Relaxed surfaces of RbKCuVSe4 (C2/c)

Miller indices refer to the conventional cell with roughly a = 5.6 Å, b = 23.6 Å, c = 7.3 Å, beta = 112.7°. A slab's termination, or an adsorbate's site, needn't be the most stable one. Unless it was free, the lattice is the bulk crystal's, which may come from another functional.

A (021) slab (4 Cu, 4 K, 4 Rb, 16 Se and 4 V atoms), relaxed in r2SCAN+rVV10:
32
Lattice="5.609 0 0 0.0938 13.566 0 0 0 25.9216" pbc="T T F"
Rb 0.659 5.344 8.088
Se 2.219 2.119 8.216
Se 0.88 9.1 8.202
K 2.511 12.147 8.225
Se 3.482 6.682 9.423
Se 5.317 13.299 9.489
Cu 3.714 1.545 10.007
V 0.914 1.555 10.009
V 2.175 8.486 9.984
Cu 4.987 8.485 9.971
Se 5.197 3.332 10.618
Se 3.501 10.243 10.655
Se 2.226 0.99 11.809
Se 0.856 7.876 11.763
Rb 2.37 4.69 12.136
K 0.799 11.459 12.181
K 5.185 1.749 13.741
Rb 3.615 8.518 13.785
Se 3.758 12.218 14.113
Se 5.128 5.332 14.159
Se 2.483 2.965 15.267
Se 0.788 9.876 15.304
V 3.809 4.722 15.938
Cu 2.27 11.663 15.915
V 5.07 11.653 15.912
Cu 0.997 4.723 15.95
Se 0.761 13.475 16.432
Se 2.502 6.526 16.499
K 3.473 1.061 17.697
Se 5.104 4.108 17.719
Se 3.765 11.089 17.706
Rb 5.325 7.864 17.833

A (010) slab (2 Cu, 2 K, 2 Rb, 8 Se and 2 V atoms), relaxed in r2SCAN+rVV10:
16
Lattice="5.609 0 0 -2.7107 6.6929 0 0 0 25.1035" pbc="T T F"
Rb 2.174 5.02 8.042
Se 2.051 0.358 8.325
Se -0.602 2.989 8.325
V 0.725 1.673 9.649
Cu 3.529 1.673 9.688
Se 5.032 0.334 10.993
Se 2.027 3.013 10.993
K -0.631 5.02 11.259
K 0.725 1.673 13.845
Se 3.676 3.68 14.111
Se 0.671 6.359 14.111
Cu 2.174 5.02 15.416
V -0.631 5.02 15.454
Se 0.696 3.704 16.778
Se -1.957 6.335 16.778
Rb 3.529 1.673 17.061

A (110) slab (6 Cu, 6 K, 6 Rb, 24 Se and 6 V atoms), relaxed in r2SCAN+rVV10 with the first 16 atoms held:
48
Lattice="7.2935 0 0 -1.1145 12.0774 0 0 0 30.0723" pbc="T T F"
Se 1.095 9.149 12.979
Cu 4.052 1.869 13.169
K 0.406 3.391 13.501
Se 5.95 6.324 13.457
Se 5.856 0.378 13.7
V 0.406 7.479 14.392
Se 2.154 6.04 14.761
Rb 4.052 9.164 14.76
Se 3.418 2.747 15.311
Rb 0.406 11.701 15.313
V 5.167 1.308 15.68
Se -0.284 8.409 16.372
Se 6.916 2.463 16.615
K 5.167 5.396 16.572
Cu 1.52 6.918 16.904
Se 3.363 11.715 17.093
Se 5.88 10.303 8.014
Cu 2.216 3.124 8.351
Se 3.841 7.249 8.404
Se 3.936 1.671 8.508
K 5.715 4.714 8.666
Rb 1.951 10.137 9.026
V 5.435 8.557 9.354
Se 0.047 7.31 9.723
Se 1.173 3.769 10.247
Rb 6.595 0.502 10.435
V 3.07 2.383 10.601
Se 4.628 9.397 11.368
K 2.846 6.577 11.475
Se 4.674 3.6 11.644
Se 2.451 0.622 11.883
Cu -0.731 8.045 11.877
Cu 6.303 0.742 18.196
Se 3.121 8.165 18.189
Se 0.898 5.187 18.428
K 2.726 2.21 18.597
Se -0.17 11.467 18.704
V 2.503 6.404 19.471
Rb 6.271 8.285 19.638
Se 4.399 5.018 19.825
Se 5.525 1.477 20.35
V 0.137 0.23 20.718
Rb 2.507 10.727 21.047
K -0.143 4.073 21.407
Se 1.637 7.115 21.564
Se 1.731 1.538 21.668
Cu 3.357 5.663 21.721
Se 5.871 10.562 22.058

A (22-1) slab (12 Cu, 12 K, 12 Rb, 48 Se and 12 V atoms), relaxed in r2SCAN+rVV10:
96
Lattice="12.1287 0 0 0.0434 13.387 0 0 0 32.7266" pbc="T T F"
Se 8.41 9.724 8.06
Se 2.861 10.325 8.064
Rb 11.611 11.331 8.314
Se 11.206 7.418 8.494
K 5.548 8.319 8.82
Se 5.277 12.983 8.879
V 9.508 8.432 9.547
V 3.591 11.636 9.726
Cu 6.941 0.879 9.781
Se 9.3 0.539 10.376
Se 2.34 3.6 10.506
Se 8.052 6.911 10.516
Se 6.766 3.138 10.594
Rb 10.775 4.756 10.57
Se 1.789 12.824 10.585
Cu 4.708 4.218 10.745
Rb 1.447 8.441 10.664
K 7.457 11.263 10.753
Se 10.416 9.805 11.196
Se 4.424 10.277 11.381
Se 4.41 6.452 11.523
K 4.248 1.217 11.642
V 8.131 1.736 11.925
V 2.808 4.95 12.296
Cu 8.836 8.338 12.284
Cu 2.713 11.603 12.439
Se 0.977 6.049 13.107
Se 6.958 0.252 13.186
Rb 0.724 1.625 13.234
Se 9.526 2.968 13.304
K 6.935 5.2 13.257
Se 7.118 9.579 13.473
Se 1.114 10.251 13.577
Se 3.752 3.63 13.91
Rb 10.08 11.779 13.875
Se 9.799 7.058 14.048
K 4.033 8.289 14.199
Se 3.642 12.927 14.258
Cu 8.081 1.693 14.752
Cu 1.982 4.876 14.947
V 8.193 8.333 15.049
V 2.081 11.545 15.202
Se 6.479 3.031 15.981
K 6.236 11.593 15.973
Se 0.43 3.484 16.131
Se 6.641 6.97 16.057
Rb 0.102 8.347 16.14
Se 0.46 12.812 16.214
Se 9.118 0.426 16.513
Rb 9.476 4.892 16.587
Se 9.148 9.754 16.596
Se 2.937 6.268 16.67
Se 3.1 10.207 16.746
K 3.343 1.645 16.754
V 7.497 1.693 17.525
V 1.385 4.905 17.677
Cu 7.597 8.362 17.779
Cu 1.497 11.545 17.974
Se 5.936 0.311 18.469
K 5.545 4.95 18.528
Se 11.908 6.181 18.679
Se 5.827 9.608 18.817
Rb 11.627 1.46 18.852
Se 8.465 2.987 19.15
Se 2.46 3.659 19.254
Se 0.053 10.27 19.422
K 2.643 8.039 19.469
Rb 8.854 11.613 19.493
Se 2.62 12.987 19.541
Se 8.601 7.19 19.62
Cu 6.865 1.635 20.287
Cu 0.742 4.9 20.443
V 6.77 8.288 20.431
V 1.447 11.502 20.802
K 5.33 12.022 21.084
Se 5.168 6.786 21.204
Se 5.155 2.962 21.346
Se 11.291 3.433 21.531
K 2.121 1.975 21.974
Cu 4.87 9.02 21.981
Se 7.789 0.414 22.141
Rb 8.131 4.797 22.062
Se 2.812 10.1 22.133
Se 1.527 6.328 22.211
Rb 10.932 8.483 22.156
Se 7.238 9.638 22.22
Se 0.279 12.7 22.351
Cu 2.638 12.359 22.946
V 5.987 1.602 23
V 0.071 4.806 23.18
Se 4.301 0.255 23.847
K 4.03 4.919 23.906
Se 10.5 5.821 24.233
Rb 10.096 1.907 24.413
Se 6.717 2.913 24.663
Se 1.168 3.514 24.666

A (010) slab (2 Cu, 2 K, 2 Rb, 8 Se and 2 V atoms), relaxed in r2SCAN+rVV10:
16
Lattice="5.609 0 0 -2.7107 6.6929 0 0 0 25.0871" pbc="T T F"
K 0.725 1.673 8.089
Se 3.658 3.689 8.165
Se 0.69 6.35 8.165
V -0.631 5.02 9.482
Cu 2.174 5.02 9.506
Se 0.68 3.699 10.837
Se -1.942 6.34 10.837
Rb 3.529 1.673 11.26
Rb -0.631 5.02 13.827
Se 4.84 0.352 14.25
Se 2.218 2.994 14.25
Cu 0.725 1.673 15.581
V 3.529 1.673 15.605
Se 2.208 0.342 16.922
Se -0.759 3.004 16.922
K 2.174 5.02 16.998

A (11-1) slab (6 Cu, 6 K, 6 Rb, 24 Se and 6 V atoms), relaxed in r2SCAN+rVV10:
48
Lattice="7.221 0 0 1.0528 12.0829 0 0 0 30.0699" pbc="T T F"
Se 1.748 5.071 8.103
Se 3.965 2.099 8.206
Cu 6.859 8.815 8.262
Rb 3.31 11.308 8.403
Se 4.857 7.814 8.565
V 2.381 3.274 9.303
K 5.907 4.616 9.253
Se 0.579 1.885 9.7
Se 7.72 10.006 9.985
V 5.791 8.724 10.54
K 2.297 7.047 10.574
Se 3.285 4.018 11.321
Rb 5.002 1.013 11.384
Se 4.23 10.025 11.552
Cu 1.379 2.635 11.836
Se 6.426 7.052 11.922
Se 6.864 3.789 13.035
Cu 4.771 8.288 13.13
Se 1.958 0.863 13.355
Rb 1.166 9.976 13.487
Se 2.912 6.878 13.739
V 0.315 2.08 14.381
K 3.875 3.701 14.573
Se 5.731 0.718 14.828
Se 5.553 9.128 15.242
K 7.408 6.145 15.497
V 3.748 7.766 15.689
Se 1.15 2.968 16.331
Rb 3.95 11.953 16.583
Se 2.104 8.983 16.715
Cu 6.513 1.558 16.94
Se 4.419 6.057 17.035
Se 4.858 2.794 18.148
Cu 2.684 7.211 18.233
Se 8.107 11.904 18.518
Se 0.778 5.828 18.749
Rb 6.282 8.833 18.686
V 5.492 1.122 19.53
K 1.765 2.799 19.496
Se 4.616 11.923 20.085
Se 3.484 7.961 20.37
K 5.377 5.23 20.817
V 1.682 6.572 20.767
Se 6.427 2.032 21.505
Rb 1.805 10.621 21.667
Cu 4.424 1.031 21.808
Se 7.319 7.747 21.864
Se 2.314 4.775 21.967

A (11-2) slab (6 Cu, 6 K, 6 Rb, 24 Se and 6 V atoms), relaxed in r2SCAN+rVV10:
48
Lattice="10.6777 0 0 2.1852 11.9302 0 0 0 27.8225" pbc="T T F"
Se 1.277 6.476 8.061
Cu 3.388 6.214 9.116
Se 4.588 4.205 9.31
K 1.207 3.745 9.587
V 1.41 7.661 9.996
Se 10.417 9.221 10.019
Se 2.77 0.916 10.142
Se 3.571 8.504 10.107
Rb 6.923 9.862 10.267
Se 6.459 1.154 10.549
Rb 12.389 11.821 10.621
V 4.538 2.336 10.663
Se 7.922 6.473 11.537
Se 1.216 6.24 11.794
Cu 9.976 7.707 11.82
K 4.676 6.124 12.019
Cu 2.35 1.68 12.385
Se 10.948 2.938 12.582
Se 4.314 3.026 12.834
K 7.675 3.331 12.903
V 7.816 7.475 13.594
Se 5.956 8.82 13.729
Rb 2.425 8.932 13.817
Se 9.004 0.055 13.873
Se 9.669 8.767 13.949
Rb 7.756 11.82 14.005
Se 2.04 0.002 14.094
V 10.857 1.347 14.229
K 10.999 5.491 14.92
Se 3.682 5.796 14.988
Se 7.725 5.884 15.24
Cu 5.646 7.142 15.437
K 3.32 2.698 15.803
Cu 8.697 1.115 16.002
Se 6.78 2.582 16.029
Se 10.752 2.349 16.285
V 3.458 6.486 17.16
Rb 8.47 8.931 17.202
Se 1.537 7.668 17.274
Rb 3.258 10.89 17.556
Se 4.425 0.318 17.715
Se 5.226 7.906 17.68
V 6.586 1.161 17.826
Se 10.442 11.531 17.803
K 6.789 5.077 18.235
Se 3.408 4.617 18.512
Cu 4.608 2.608 18.707
Se 6.719 2.346 19.761

A (11-2) slab (10 Cu, 10 K, 10 Rb, 40 Se and 10 V atoms), relaxed in r2SCAN+rVV10:
80
Lattice="10.6777 0 0 2.1852 11.9302 0 0 0 34.7774" pbc="T T F"
Se 1.303 6.404 8.06
Cu 3.412 6.145 9.131
Se 4.598 4.138 9.397
K 1.233 3.69 9.624
V 1.441 7.609 9.983
Se 10.463 9.187 10.004
Se 3.605 8.442 10.076
Rb 6.962 9.799 10.202
Se 2.787 0.868 10.271
Se 6.473 1.121 10.634
Rb 12.316 11.877 10.628
V 4.548 2.299 10.788
Se 7.95 6.401 11.474
Se 1.239 6.207 11.798
Cu 9.989 7.653 11.787
K 4.678 6.069 12.049
Cu 2.359 1.692 12.486
Se 10.959 2.945 12.625
Se 4.327 2.992 12.97
K 7.679 3.295 12.95
V 7.795 7.423 13.515
Se 5.952 8.797 13.551
Rb 2.455 9.008 13.626
Se 9.049 0.056 13.933
Se 9.656 8.7 13.914
Rb 7.782 11.735 13.912
Se 2.077 0.055 14.217
V 10.883 1.374 14.286
K 10.934 5.554 15.006
Se 3.629 5.825 15.043
Se 7.606 5.841 15.172
Cu 5.615 7.183 15.317
Cu 8.733 1.141 16.055
Se 6.737 2.483 16.101
Se 10.737 2.429 16.326
K 3.384 2.714 16.343
V 3.41 6.897 17.047
Se 1.547 8.226 16.952
Rb 8.73 8.588 17.252
Se 6.853 11.542 17.301
Se 5.265 8.174 17.476
Rb 3.388 11.128 17.525
V 6.523 0.889 17.731
Se 10.572 11.49 17.825
K 6.549 5.072 18.434
Se 9.874 5.357 18.452
Se 3.196 5.303 18.676
Cu 11.877 6.645 18.722
Cu 4.318 0.603 19.461
Se 2.327 1.945 19.605
Se 6.304 1.961 19.734
K 9.677 2.232 19.771
V 9.728 6.412 20.492
Se 7.856 7.731 20.56
Se 11.562 7.73 20.844
Rb 4.336 7.981 20.866
Se 2.462 11.017 20.864
Rb 9.663 10.708 21.151
Se 6.166 10.919 21.226
V 2.138 0.363 21.262
K 2.253 4.491 21.827
Se 5.606 4.793 21.807
Se 9.651 4.841 22.153
Cu 7.573 6.094 22.291
K 5.255 1.717 22.729
Cu 10.622 0.133 22.99
Se 8.693 1.578 22.979
Se 1.983 1.385 23.303
V 5.385 5.487 23.989
Se 3.46 6.665 24.144
Rb 10.479 7.839 24.149
Se 7.146 6.918 24.506
Rb 5.156 9.918 24.576
Se 8.513 11.274 24.702
V 8.492 0.177 24.795
Se 12.333 10.529 24.774
K 8.7 4.095 25.154
Se 5.335 3.648 25.38
Cu 6.521 1.641 25.647
Se 8.63 1.382 26.718

A (100) slab (10 Cu, 10 K, 10 Rb, 40 Se and 10 V atoms), relaxed in r2SCAN+rVV10 with the first 48 atoms held:
80
Lattice="7.2935 0 0 0 23.6 0 0 0 31.3414" pbc="T T F"
Se 2.249 1.692 12.26
Se 5.895 21.908 12.26
Se 5.95 7.45 12.43
Se 2.304 16.15 12.43
Cu 4.052 3.036 13.097
K 0.406 4.594 13.097
V 0.406 8.777 13.097
Rb 4.052 10.502 13.097
Rb 0.406 13.098 13.097
V 4.052 14.823 13.097
K 4.052 19.006 13.097
Cu 0.406 20.564 13.097
Se 2.154 7.45 13.764
Se 5.801 16.15 13.764
Se 5.856 1.692 13.934
Se 2.209 21.908 13.934
Se 7.01 10.108 14.834
Se 3.363 13.492 14.834
Se 3.418 4.35 15.003
Se 7.065 19.25 15.003
Rb 1.52 1.298 15.671
V 5.167 3.023 15.671
K 5.167 7.206 15.671
Cu 1.52 8.764 15.671
Cu 5.167 14.836 15.671
K 1.52 16.394 15.671
V 1.52 20.577 15.671
Rb 5.167 22.302 15.671
Se 6.916 4.35 16.338
Se 3.269 19.25 16.338
Se 3.324 10.108 16.508
Se 6.971 13.492 16.508
Se 4.478 1.692 17.407
Se 0.831 21.908 17.407
Se 0.886 7.45 17.577
Se 4.532 16.15 17.577
Cu 6.281 3.036 18.244
K 2.634 4.594 18.244
V 2.634 8.777 18.244
Rb 6.281 10.502 18.244
Rb 2.634 13.098 18.244
V 6.281 14.823 18.244
K 6.281 19.006 18.244
Cu 2.634 20.564 18.244
Se 4.383 7.45 18.912
Se 0.737 16.15 18.912
Se 0.791 1.692 19.081
Se 4.438 21.908 19.081
Cu 5.595 20.532 8.235
Se 7.228 21.994 8.736
Se 3.436 1.723 8.799
Se 1.265 4.493 9.931
Se 4.843 19.155 9.855
Rb 6.642 1.54 10.217
V 2.937 3.06 10.517
V 6.611 20.606 10.534
Rb 2.932 22.405 10.512
K 3.109 6.927 10.623
Cu 6.917 8.541 10.704
K 6.726 16.519 10.669
Se 4.8 4.273 11.176
Se 1.187 10.066 11.249
Se 1.108 19.362 11.153
Se 4.731 13.517 11.382
Se 1.955 10.083 19.959
Se 5.5 13.534 20.093
Se 5.578 4.238 20.188
Se 1.886 19.327 20.165
Cu 7.063 15.059 20.638
K 7.255 7.081 20.673
K 3.578 16.673 20.719
Rb 3.755 1.195 20.829
V 0.076 2.994 20.807
V 3.75 20.54 20.824
Rb 0.045 22.06 21.125
Se 5.422 19.107 21.411
Se 1.844 4.445 21.487
Se 3.251 21.877 22.543
Se 6.752 1.606 22.605
Cu 1.092 3.068 23.107

A (221) slab (10 Cu, 10 K, 10 Rb, 40 Se and 10 V atoms), relaxed in r2SCAN+rVV10 with the first 40 atoms held:
80
Lattice="12.1287 0 0 2.6373 17.3872 0 0 0 28.4441" pbc="T T F"
Se 9.081 9.231 11.982
Cu 9.343 2.186 12.092
Se 10.993 3.928 12.063
V 4.092 6.509 12.12
V 10.674 10.878 12.094
Cu 5.423 15.201 12.122
Se 5.685 8.157 12.232
Se 3.773 13.459 12.151
Se 5.081 4.471 12.48
Se 10.307 0.048 12.599
K 8.162 5.892 12.865
Rb 2.749 10.24 12.863
K 4.637 1.06 13.45
Rb 12.687 14.099 13.451
Se 2.492 6.905 13.716
Se 7.718 2.482 13.834
Se 9.751 16.183 14.083
V 8.707 0.443 14.195
Cu 3.456 4.766 14.223
Cu 10.013 9.138 14.192
Se 11.664 10.88 14.163
V 4.762 13.462 14.221
Se 1.805 3.024 14.252
Se 6.356 15.109 14.333
Se 5.751 11.423 14.581
Se 10.977 7 14.7
K 8.832 12.844 14.965
Rb 3.419 17.192 14.964
Rb 10.72 3.664 15.552
K 5.307 8.012 15.551
Se 3.162 13.857 15.816
Se 8.388 9.434 15.935
Se 7.784 5.748 16.183
Se 9.696 0.445 16.264
V 2.795 3.027 16.321
V 9.377 7.395 16.295
Cu 4.126 11.718 16.324
Cu 10.683 16.091 16.293
Se 4.388 4.674 16.433
Se 2.476 9.977 16.352
Se 5.032 17.331 8.093
Se 11.567 3.804 8.458
K 6.048 4.048 9.228
Rb 11.483 0.346 9.281
Se 8.706 5.787 9.671
Se 8.56 2.046 9.824
Se 3.172 6.423 9.934
V 9.936 3.9 9.975
Cu 4.94 7.804 10.125
V 5.978 17.041 10.066
Se 4.97 1.242 10.29
Se 6.891 14.935 10.255
Se 12.306 10.543 10.604
Rb 2.001 3.217 10.66
Rb 11.751 7.172 10.686
K 9.818 16.322 10.747
K 6.833 11.809 11.35
Se 9.796 12.956 11.773
Se 4.414 17.378 11.767
Se 3.715 0.86 16.751
Se 11.682 13.967 16.796
K 6.756 2.168 16.957
Rb 1.574 6.813 17.318
Rb 11.484 10.564 17.492
K 6.229 14.566 17.528
Se 1.11 3.474 17.926
Se 9.058 16.315 18.039
Cu 2.194 1.539 18.268
Cu 8.633 5.995 18.261
V 3.463 9.958 18.444
Se 10.323 7.456 18.497
V 10.217 14.423 18.471
Se 4.953 11.735 18.612
Se 8.716 12.56 18.602
Se 4.567 8 18.757
K 7.356 9.569 19.049
Rb 2.062 13.465 19.093
Se 1.787 10.144 19.922
Cu 9.964 12.913 20.459
Se 11.347 14.688 20.501

A (120) slab (10 Cu, 10 K, 10 Rb, 40 Se and 10 V atoms), relaxed in r2SCAN+rVV10 with the first 40 atoms held:
80
Lattice="7.2935 0 0 2.8356 25.7475 0 0 0 29.9849" pbc="T T F"
Se 4.781 8.571 12.369
Cu 6.585 7.004 12.599
Se 7.368 15.07 12.582
V 4.356 19.89 12.605
Cu 4.052 0.725 12.668
V 1.823 13.586 12.663
Se 6.104 18.407 12.685
Se 8.692 24.906 12.898
K 0.406 2.153 13.291
Rb 8.002 21.471 13.294
Se 8.428 11.672 13.722
Se 5.95 5.038 13.821
Se 3.572 14.536 13.805
Se 1.095 7.901 13.904
K 9.117 17.421 14.335
Rb 4.356 23.851 14.332
Se 3.666 20.415 14.728
Se 3.418 1.167 14.941
Se 2.154 4.504 15.044
V 7.699 5.987 14.963
Cu 2.938 12.569 15.027
Cu 5.47 18.849 14.958
V 8.002 25.431 15.021
Se 4.742 11.003 15.257
K 6.585 13.997 15.65
Rb 4.052 7.568 15.653
Se 7.313 23.517 16.081
Se 6.916 0.633 16.164
Se 4.836 16.882 16.18
Se 7.274 19.746 16.263
K 5.167 3.518 16.694
Rb 7.699 9.948 16.691
Se 7.01 6.513 17.087
Cu 1.52 4.946 17.317
Se 2.304 13.012 17.299
V 6.585 17.832 17.322
V 4.052 11.528 17.38
Se 8.333 16.349 17.403
Cu 9.117 24.414 17.386
Se 3.627 22.848 17.616
Se 3.956 2.311 8.174
K 6.363 4.559 8.427
Se 3.845 6.655 9.071
Se 5.754 9.876 9.148
Cu 3.215 4.403 9.202
Rb 6.532 0.273 9.758
V 5.435 7.948 10.231
V 3.16 2.052 10.329
Se 7.407 6.806 10.369
Rb 1.932 9.634 10.4
Se 2.618 13.152 10.442
Se 1.364 3.503 10.485
Cu 8.256 14.666 10.545
Se 5.341 25.703 10.978
K 4.369 16.258 11.105
Se 2.631 18.917 11.493
Se 4.944 21.8 11.601
Se 4.835 2.797 11.663
Rb 5.431 11.841 12.038
K 3.033 5.743 12.187
K 5.375 25.675 17.798
Rb 2.977 19.577 17.947
Se 0.737 2.874 18.322
Se 3.464 9.618 18.384
Se 5.777 12.501 18.492
K 4.039 15.16 18.88
Se 3.067 5.716 19.007
Cu 7.445 16.752 19.439
Se 4.209 2.168 19.5
Se 5.789 18.267 19.543
Rb 6.476 21.784 19.584
Se 8.295 24.613 19.616
V 2.413 3.619 19.656
V 2.973 23.471 19.754
Rb 6.334 5.398 20.227
Cu 2.358 1.268 20.783
Se 2.654 21.543 20.837
Se 4.563 24.764 20.913
K 6.503 1.112 21.558
Se 1.616 3.36 21.811

A (130) slab (6 Cu, 6 K, 6 Rb, 24 Se and 6 V atoms), relaxed in r2SCAN+rVV10 with the first 22 atoms held:
48
Lattice="7.2935 0 0 -3.3434 14.1014 0 0 0 29.8749" pbc="T T F"
Se 3.627 0.958 12.257
Cu 1.823 2.54 12.292
K 0.709 7.439 12.422
K 5.47 3.844 13.145
Cu 4.356 8.743 13.275
Se 2.552 10.326 13.311
Rb 3.241 13.779 13.495
Se 3.721 6.6 14.151
V 2.938 1.12 14.439
Se 1.189 2.596 14.607
Se -1.134 9.409 14.711
Se -1.095 13.157 15.163
Se -0.075 5.869 15.268
V 5.47 7.345 15.436
Se 4.687 1.866 15.724
Rb 1.823 8.788 16.38
Se 2.513 12.241 16.564
Cu 0.709 13.824 16.6
K 2.938 4.621 16.73
K 0.406 1.026 17.452
Cu -0.709 5.925 17.582
Se 4.781 7.508 17.618
Se 1.515 3.966 8.042
K 3.425 6.714 9.058
Rb 4.403 2.517 9.233
Se 1.624 9.309 9.828
V 0.772 3.989 10.15
Se -1.006 5.385 10.305
Se 3.745 12.236 10.413
Se 0.087 1.877 10.812
Se 5.123 8.789 11.008
V 3.271 10.163 11.104
Se 2.497 4.711 11.528
Rb -0.316 11.633 11.621
Rb -1.775 10.937 17.75
Se 5.935 3.754 18.395
V 1.832 12.406 18.729
Se 0.014 13.749 18.891
Se 0.928 6.572 19.224
Se 1.246 10.248 19.513
Se 2.181 3.028 19.644
V 0.28 4.48 19.797
Se 3.611 13.273 20.091
Rb 4.076 6.015 20.515
Cu 2.856 11.246 20.719
K 4.98 1.704 20.812
Cu 1.133 2.929 21.634
Se -0.566 4.348 22.036
